Relaxed surfaces of Zr3ZnN (Cmcm)

Miller indices refer to the conventional cell with roughly a = 3.4 Å, b = 11.5 Å, c = 8.9 Å. A slab's termination, or an adsorbate's site, needn't be the most stable one. Unless it was free, the lattice is the bulk crystal's, which may come from another functional.

A (130) slab with OH added as an adsorbate (HN8OZn8Zr24), relaxed in r2SCAN with the first 20 atoms held:
42
Lattice="7.6348 0 0 0 8.8849 0 0 0 23.7413" pbc="T T F"
Zn 2.123 6.664 6.339
Zr 7.549 4.852 6.634
Zr 4.939 6.664 6.614
Zr 7.549 8.475 6.634
N 5.442 4.447 6.84
N 5.442 8.88 6.84
Zr 3.298 0.458 7.226
Zr 3.298 3.985 7.226
Zn 1.008 2.221 7.28
Zr 5.835 2.221 7.287
Zn 0.058 6.664 8.675
Zr 2.885 6.664 9.007
Zr 5.463 4.878 9.134
Zr 5.463 8.449 9.134
N 3.25 0.016 9.403
N 3.25 4.427 9.403
Zr 1.041 0.428 9.602
Zr 1.041 4.014 9.602
Zr 3.738 2.221 9.787
Zn 6.519 2.221 9.938
Zn 5.341 6.664 11.354
Zr 0.492 6.664 11.477
Zr 3.186 4.86 11.638
Zr 3.186 8.467 11.638
N 0.991 4.457 11.86
N 0.991 8.87 11.86
Zr 6.418 0.44 12.111
Zr 6.418 4.002 12.111
Zr 1.36 2.221 12.229
Zn 4.18 2.221 12.551
Zn 3.325 6.664 13.877
Zr 6.103 6.664 13.995
Zr 0.951 4.918 14.051
Zr 0.952 8.409 14.051
N 6.4 0.064 14.378
N 6.4 4.379 14.378
Zr 4.307 0.401 14.584
Zr 6.938 2.221 14.636
Zr 4.307 4.041 14.583
Zn 2.123 2.222 14.882
O 0.306 6.664 15.348
H 0.24 6.666 16.308

A (130) slab with OH added as an adsorbate (HN8OZn8Zr24), relaxed in r2SCAN with the first 20 atoms held:
42
Lattice="7.6348 0 0 0 8.8849 0 0 0 23.7413" pbc="T T F"
Zn 2.123 6.664 6.339
Zr 7.549 4.852 6.634
Zr 4.939 6.664 6.614
Zr 7.549 8.475 6.634
N 5.442 4.447 6.84
N 5.442 8.88 6.84
Zr 3.298 0.458 7.226
Zr 3.298 3.985 7.226
Zn 1.008 2.221 7.28
Zr 5.835 2.221 7.287
Zn 0.058 6.664 8.675
Zr 2.885 6.664 9.007
Zr 5.463 4.878 9.134
Zr 5.463 8.449 9.134
N 3.25 0.016 9.403
N 3.25 4.427 9.403
Zr 1.041 0.428 9.602
Zr 1.041 4.014 9.602
Zr 3.738 2.221 9.787
Zn 6.519 2.221 9.938
Zn 5.344 6.663 11.318
Zr 0.494 6.663 11.455
Zr 3.192 4.873 11.646
Zr 3.192 8.454 11.646
N 0.982 4.463 11.839
N 0.982 8.864 11.839
Zr 6.4 0.43 12.108
Zr 6.4 4.012 12.108
Zr 1.339 2.221 12.187
Zn 4.164 2.221 12.57
Zr 0.955 4.876 14.018
Zn 3.234 6.663 13.985
Zr 6.015 6.663 13.971
Zr 0.955 8.45 14.018
N 6.443 4.453 14.384
N 6.442 8.872 14.384
Zr 4.336 0.46 14.65
Zr 6.942 2.221 14.631
Zr 4.337 3.982 14.65
Zn 2.04 2.221 14.817
O 5.129 2.22 15.964
H 5.06 2.219 16.924
